Relaxed structures from a DFT study of atomic C adsorbed on Si-terminated Mo5Si3(110)

They can include metastable forms and reference structures, such as a clean host or a free molecule. Learned potentials proposed many of the starting structures, and made any amorphous part.

A slab (CMo30Si24), relaxed in rev-vdW-DF2 with the first 21 atoms held:
55
Lattice="10.0396 0 0 -0.743 10.012 0 0 0 20" pbc="T T F"
Si 9.141 0.834 6
Si 7.344 2.503 6
Si 5.547 4.172 6
Si 3.75 5.84 6
Si 1.953 7.509 6
Si 0.156 9.178 6
Mo 6.842 0.161 7.01
Mo 1.4 1.508 7.01
Mo 3.248 3.498 7.01
Mo 7.846 4.845 7.01
Mo -0.346 6.835 7.01
Mo 4.251 8.183 7.01
Si 4.121 0.834 7.129
Si 0.527 4.172 7.129
Si 6.973 7.509 7.129
Mo 8.93 2.409 8.058
Mo 5.758 2.597 8.058
Mo 5.335 5.746 8.058
Mo 2.164 5.935 8.058
Mo 1.741 9.083 8.058
Mo 8.61 9.272 8.058
Mo 5 0.018 9.427
Si 0.774 0.833 9.377
Si 7.458 0.836 9.38
Mo 3.234 1.658 9.427
Mo 1.402 3.359 9.43
Si 3.875 4.172 9.376
Si 7.238 4.168 9.394
Si 0.285 7.491 9.394
Si 3.623 7.519 9.38
Mo 6.086 8.332 9.435
Mo -0.367 5.002 9.454
Mo 7.841 6.702 9.473
Mo 8.925 2.421 10.72
Mo 5.742 2.586 10.716
Mo 5.37 5.763 10.706
Mo 2.151 5.939 10.72
Mo 1.751 9.101 10.716
Mo 8.595 9.236 10.706
Mo 6.83 0.148 11.743
Mo 1.403 1.546 11.721
Mo 3.211 3.493 11.721
Mo 4.263 8.196 11.743
Si 4.116 0.839 11.838
Si 0.506 4.191 11.803
Mo 7.787 4.821 11.873
Mo -0.327 6.896 11.873
Si 6.888 7.587 11.971
Si 9.144 0.82 12.709
Si 3.764 5.839 12.709
Si 7.315 2.461 12.786
Si 5.479 4.157 12.755
Si 1.993 7.541 12.786
Si 0.165 9.246 12.755
C 8.083 6.478 12.922

A slab (CMo30Si24), relaxed in rev-vdW-DF2 with the first 21 atoms held:
55
Lattice="10.0396 0 0 -0.743 10.012 0 0 0 20" pbc="T T F"
Si 9.141 0.834 6
Si 7.344 2.503 6
Si 5.547 4.172 6
Si 3.75 5.84 6
Si 1.953 7.509 6
Si 0.156 9.178 6
Mo 6.842 0.161 7.01
Mo 1.4 1.508 7.01
Mo 3.248 3.498 7.01
Mo 7.846 4.845 7.01
Mo -0.346 6.835 7.01
Mo 4.251 8.183 7.01
Si 4.121 0.834 7.129
Si 0.527 4.172 7.129
Si 6.973 7.509 7.129
Mo 8.93 2.409 8.058
Mo 5.758 2.597 8.058
Mo 5.335 5.746 8.058
Mo 2.164 5.935 8.058
Mo 1.741 9.083 8.058
Mo 8.61 9.272 8.058
Mo 5.005 0.018 9.42
Si 0.781 0.815 9.39
Si 7.47 0.835 9.385
Mo 3.242 1.655 9.42
Mo 1.41 3.356 9.427
Si 3.874 4.174 9.385
Si 7.215 4.166 9.388
Mo -0.365 4.987 9.412
Mo 7.852 6.68 9.412
Si 0.274 7.504 9.399
Si 3.606 7.514 9.39
Mo 6.093 8.329 9.427
Mo 8.962 2.42 10.733
Mo 5.741 2.579 10.748
Mo 5.344 5.779 10.733
Mo 2.123 5.917 10.766
Mo 1.745 9.087 10.758
Mo 8.595 9.23 10.766
Mo 6.822 0.138 11.735
Mo 1.433 1.579 11.729
Mo 3.228 3.477 11.735
Mo 7.832 4.831 11.74
Mo 4.32 8.222 11.729
Si 4.115 0.829 11.816
Si 0.494 4.2 11.824
Si 7.004 7.477 11.824
Mo -0.33 6.853 11.879
Si 9.127 0.838 12.751
Si 7.347 2.508 12.768
Si 5.551 4.175 12.768
Si 3.755 5.827 12.752
Si 2.098 7.534 12.812
Si 0.171 9.325 12.811
C 0.409 7.648 13.56
